Relaxed point defects in Ga4As3P (P-43m)

Each is one defect in a periodic cell, named by the atoms that it adds and removes. Nearby atoms may have rearranged, and its site needn't be the most stable one. Unless it was free, the lattice is the bulk crystal's, which may come from another functional.

Si in place of one As atom (As17Ga24P6Si, charge +3), loosely relaxed in r2SCAN:
48
Lattice="-5.6111 -5.6111 5.6111 -5.6111 5.6111 5.6111 -5.6111 0 -11.2221" pbc="T T T"
Ga -7.087 -1.388 -9.703
Ga -7.064 1.27 -7.118
As -8.34 -2.749 -5.657
P -5.606 0.037 -5.672
As -8.28 2.786 -5.6
P -11.493 -5.198 -5.164
Ga -9.404 -4.455 -4.442
Ga -6.921 -1.345 -4.251
Ga -12.414 -1.186 -4.291
Ga -9.81 1.428 -4.266
Ga -4.241 1.367 -4.235
Si -11.981 -3.437 -3.687
As -8.377 0.043 -2.868
As -5.593 -2.778 -2.806
As -2.838 -0.021 -2.791
As -13.923 0.052 -2.835
As -11.165 2.832 -2.823
Ga -15.12 -1.639 -1.648
Ga -12.496 1.41 -1.394
Ga -6.977 1.401 -1.355
Ga -4.249 -1.375 -1.346
Ga -9.834 4.217 -1.342
Ga -9.566 -1.108 -1.144
As -8.406 -2.841 0.014
P -11.197 0.044 0.041
P -5.652 -0.026 0.005
As -8.389 2.819 0.026
Ga -12.477 -1.403 1.418
Ga -6.983 -1.389 1.412
Ga -4.328 1.282 1.441
Ga -9.786 1.408 1.44
Ga -6.99 4.295 1.371
As -5.661 -2.876 2.83
As -5.657 2.839 2.798
As -11.14 -2.821 2.866
As -13.935 -0.063 2.878
As -3.001 -0.138 2.894
As -8.382 -0.004 2.852
Ga -7.113 -4.189 4.217
Ga -12.546 1.418 4.223
Ga -7.015 1.441 4.246
Ga -4.366 -1.486 4.284
Ga -9.84 -1.304 4.306
P -5.553 0.11 5.534
P -11.217 0.045 5.639
As -8.413 2.842 5.641
As -8.439 -2.856 5.762
Ga -9.835 1.399 6.992

Si in place of one As atom (As17Ga24P6Si, charge +2, atomic moments summing to 0.5 μB), loosely relaxed in r2SCAN:
48
Lattice="-5.6111 -5.6111 5.6111 -5.6111 5.6111 5.6111 -5.6111 0 -11.2221" pbc="T T T"
Ga -7.071 -1.349 -9.73
Ga -6.947 1.26 -7.049
As -8.317 -2.74 -5.698
P -5.569 -0.008 -5.608
As -8.321 2.747 -5.627
P -11.469 -5.168 -5.158
Ga -9.413 -4.307 -4.316
Ga -9.853 1.385 -4.281
Ga -6.924 -1.375 -4.243
Ga -4.22 1.363 -4.203
Si -11.567 -3.43 -3.429
As -8.391 0.021 -2.874
As -13.939 0.015 -2.85
As -2.803 -0.001 -2.76
As -11.174 2.834 -2.842
As -5.59 2.792 -2.805
Ga -15.19 -1.585 -1.595
Ga -4.241 -1.372 -1.35
Ga -12.516 1.393 -1.433
Ga -6.982 1.388 -1.366
Ga -9.831 4.219 -1.363
Ga -9.594 -1.15 -1.17
As -8.402 -2.844 0.018
P -11.225 0.026 0.011
P -5.631 -0.004 0.009
As -8.394 2.818 0.008
Ga -12.539 -1.424 1.364
Ga -6.979 -1.372 1.407
Ga -9.799 1.403 1.401
Ga -4.272 1.378 1.391
Ga -6.997 4.282 1.385
As -5.643 -2.849 2.827
As -8.414 0.005 2.821
As -11.201 2.815 2.811
As -5.671 2.822 2.821
As -13.915 -0.069 2.866
As -2.946 -0.043 2.875
Ga -9.91 -1.313 4.215
Ga -12.546 1.402 4.239
Ga -7.096 -4.14 4.277
Ga -4.341 -1.411 4.261
Ga -7.024 1.397 4.269
As -8.553 -2.742 5.599
P -11.224 0.033 5.633
P -5.637 0.018 5.603
As -8.414 2.841 5.646
Ga -6.955 -1.419 6.907
Ga -9.837 1.389 6.999

Si in place of one As atom (As35Ga48P12Si, charge -1), relaxed in r2SCAN:
96
Lattice="5.6111 11.2221 5.6111 5.6111 5.6111 -11.2221 -5.6111 11.2221 -5.6111" pbc="T T T"
Ga 1.328 18.262 -15.412
As 2.804 11.22 -14.025
As -0.001 14.031 -14.028
As 2.806 22.441 -14.014
Ga 1.379 15.472 -12.603
Ga 4.215 18.211 -12.598
As 2.812 8.431 -11.212
P 0.003 11.219 -11.223
P 5.602 11.217 -11.222
As 2.803 14.027 -11.225
P -0.012 16.829 -11.221
P 5.606 16.832 -11.223
As 2.804 19.655 -11.225
Ga 1.378 18.213 -9.864
Ga 4.289 9.804 -9.794
Ga 1.382 12.6 -9.842
Ga -1.374 15.458 -9.843
Ga 4.234 15.452 -9.845
Ga 6.983 18.207 -9.845
Ga 4.233 21.061 -9.849
Ga 6.986 23.825 -9.845
As 2.808 5.613 -8.398
As 0.006 8.411 -8.415
Si 5.614 8.413 -8.41
As -2.803 11.221 -8.415
As 2.808 11.216 -8.428
As 0.002 14.024 -8.417
As 5.612 14.017 -8.417
As 2.805 16.834 -8.422
As 8.418 16.833 -8.413
As 5.612 19.636 -8.415
As 2.805 22.444 -8.42
Ga 4.284 7.036 -7.03
Ga 1.39 9.847 -6.987
Ga 6.939 9.807 -7.034
Ga -1.377 12.608 -6.986
Ga 4.232 12.587 -6.988
Ga 1.379 15.456 -6.994
Ga 6.986 15.452 -6.994
Ga 4.235 18.206 -6.993
Ga 9.84 18.211 -6.972
Ga 1.378 21.066 -6.995
Ga 6.992 21.056 -6.987
Ga 4.235 23.822 -6.993
P 0 5.608 -5.607
As -2.805 8.416 -5.61
As 2.807 8.399 -5.612
P -5.596 11.221 -5.609
P -0.001 11.218 -5.613
P 5.621 11.219 -5.608
As -2.805 14.011 -5.607
As 2.806 14.024 -5.611
As 8.42 14.028 -5.61
P -0.001 16.828 -5.613
P 5.614 16.83 -5.609
As 2.809 19.634 -5.612
As 2.806 25.247 -5.611
Ga 1.377 6.998 -4.233
Ga -1.378 9.849 -4.227
Ga 4.226 9.847 -4.245
Ga 1.37 12.603 -4.234
Ga 6.981 12.602 -4.241
Ga -1.393 15.459 -4.235
Ga 4.231 15.454 -4.234
Ga 9.84 15.473 -4.237
Ga 1.372 18.211 -4.24
Ga 7.004 18.21 -4.236
Ga 4.235 21.066 -4.232
As -0.002 2.8 -2.798
As 2.802 5.608 -2.805
As -0.003 8.413 -2.802
As 5.611 8.415 -2.811
As -2.808 11.225 -2.821
As 2.802 11.221 -2.804
As -0.007 14.026 -2.802
As 5.609 14.022 -2.801
As 2.804 16.832 -2.806
As 0.004 19.637 -2.808
Ga 1.381 4.233 -1.367
Ga -1.374 6.987 -1.374
Ga 4.232 6.991 -1.383
Ga 1.373 9.846 -1.377
Ga 4.227 12.6 -1.378
Ga 1.372 15.456 -1.38
Ga 6.987 15.458 -1.385
Ga -1.38 18.212 -1.387
Ga 4.233 18.213 -1.377
Ga 1.372 21.07 -1.379
As 2.804 8.413 0.001
P 5.61 11.219 0.001
As 2.802 14.024 0.004
P 0 16.834 0.001
Ga 1.379 6.975 1.373
Ga 4.229 9.844 1.377
Ga 6.986 12.603 1.378
Ga 4.232 15.455 1.38
